Relaxed structures from a DFT study of an adlayer of N(CH3)2 on Si-terminated TiSi(210) (axes b < c < a)

They can include metastable forms and reference structures, such as a clean host or a free molecule. Learned potentials proposed many of the starting structures, and made any amorphous part.

A slab (C14H42N7Si32Ti32), relaxed in rev-vdW-DF2 with the first 36 atoms held:
127
Lattice="10.9641 0 0 -4.5495 8.8918 0 0 0 25" pbc="T T F"
Si -0.157 1.901 6
Si 4.657 3.206 6
Si -2.432 6.347 6
Si 2.382 7.652 6
Ti 2.087 3.151 6.142
Ti 6.984 4.295 6.142
Ti -0.188 7.597 6.142
Ti 4.709 8.741 6.142
Ti 1.447 0.019 6.636
Ti 6.344 1.162 6.636
Ti -0.828 4.465 6.636
Ti 4.069 5.608 6.636
Si 3.774 1.107 6.778
Si 8.588 2.413 6.778
Si 1.499 5.553 6.778
Si 6.313 6.859 6.778
Si 8.401 0.67 8.426
Si 2.251 1.975 8.426
Si 6.126 5.116 8.426
Si -0.024 6.421 8.426
Ti -0.319 1.92 8.568
Ti 4.578 3.064 8.568
Ti -2.594 6.366 8.568
Ti 2.303 7.51 8.568
Ti 7.73 3.234 9.062
Ti 1.663 4.377 9.062
Ti 5.455 7.68 9.062
Ti -0.612 8.823 9.062
Si 6.182 1.181 9.204
Si -0.907 4.322 9.204
Si 3.907 5.627 9.204
Si -3.182 8.768 9.204
Si -0.155 0.744 10.852
Si 3.72 3.885 10.852
Si -2.43 5.19 10.852
Si 1.445 8.331 10.852
Ti 8.252 0.664 11.038
Ti 2.181 1.825 10.966
Ti 5.963 5.127 11.023
Ti -0.099 6.284 10.98
Ti -0.739 3.153 11.477
Ti 3.05 6.465 11.476
Ti -3.005 7.601 11.496
Ti 5.319 2.022 11.62
Si 1.526 4.405 11.613
Si -0.761 8.834 11.639
Si 7.64 3.099 11.668
Si 5.381 7.517 11.738
Ti -0.171 0.591 13.292
Si 1.413 2.683 13.273
Si -0.936 7.114 13.342
Ti 1.349 8.278 13.332
Si 6.152 4.027 13.398
Ti 3.568 4.135 13.404
Ti -2.473 5.069 13.358
Si 3.9 8.29 13.481
Ti 0.74 5.239 13.881
Ti 2.971 0.72 13.956
Ti 7.947 1.961 13.989
Si -0.772 3.051 14.073
Si -3.187 7.538 14.207
Si 5.279 1.803 14.278
Ti 5.572 6.363 14.487
Si 2.818 6.486 14.984
H -1.583 5.04 15.23
H 0.105 0.805 15.412
H 2.532 3.485 15.385
H 1.624 1.733 15.557
N 3.891 1.844 15.578
N 6.539 2.05 15.633
N 9.221 2.984 15.645
H 4.24 3.962 15.597
H 8.053 0.546 15.672
H 7.708 4.519 15.669
H 5.256 8.172 15.664
N -2.668 8.507 15.734
N 0.492 5.187 15.83
H -1.018 6.63 15.832
C 1.107 0.828 15.912
C 3.481 3.201 15.886
C -2.194 4.356 15.869
H 1.873 8.844 15.88
H 0.569 7.277 16.044
C 7.066 0.806 16.144
H 6.081 4.018 16.131
C -0.063 6.419 16.318
H 4.236 0.004 16.482
N 5.932 6.338 16.465
H 9.573 1.161 16.65
C 6.324 3.078 16.636
H 0.89 3.27 16.567
C 5.404 7.674 16.659
C 4.065 1.037 16.784
C 9.466 2.219 16.879
C 0.758 4.294 16.92
H -1.956 4.705 16.884
H -2.634 6.743 16.877
H 0.886 1.007 16.977
H 3.317 3.33 16.961
N 2.713 6.585 16.951
C -2.472 7.806 17.015
H 4.422 7.711 17.145
H 7.234 0.847 17.227
H 4.169 5.094 17.167
H 6.102 8.312 17.215
H 5.495 2.858 17.319
H 7.201 3.233 17.267
H 3.163 1.096 17.409
H 4.907 1.337 17.423
H -0.61 2.539 17.429
H -0.216 6.389 17.408
H 1.658 4.591 17.463
H -1.492 7.947 17.475
H 8.624 2.312 17.576
H 1.318 8.12 17.576
H -0.061 4.315 17.662
H 7.425 5.36 17.652
C 6.417 5.779 17.728
C 3.53 5.722 17.773
H -3.202 8.164 17.754
C 2.051 7.414 17.953
H 5.785 4.971 18.128
H 2.927 5.085 18.462
H 4.167 6.314 18.461
H 6.448 6.554 18.511
H 2.803 7.989 18.548
H 1.524 6.771 18.693
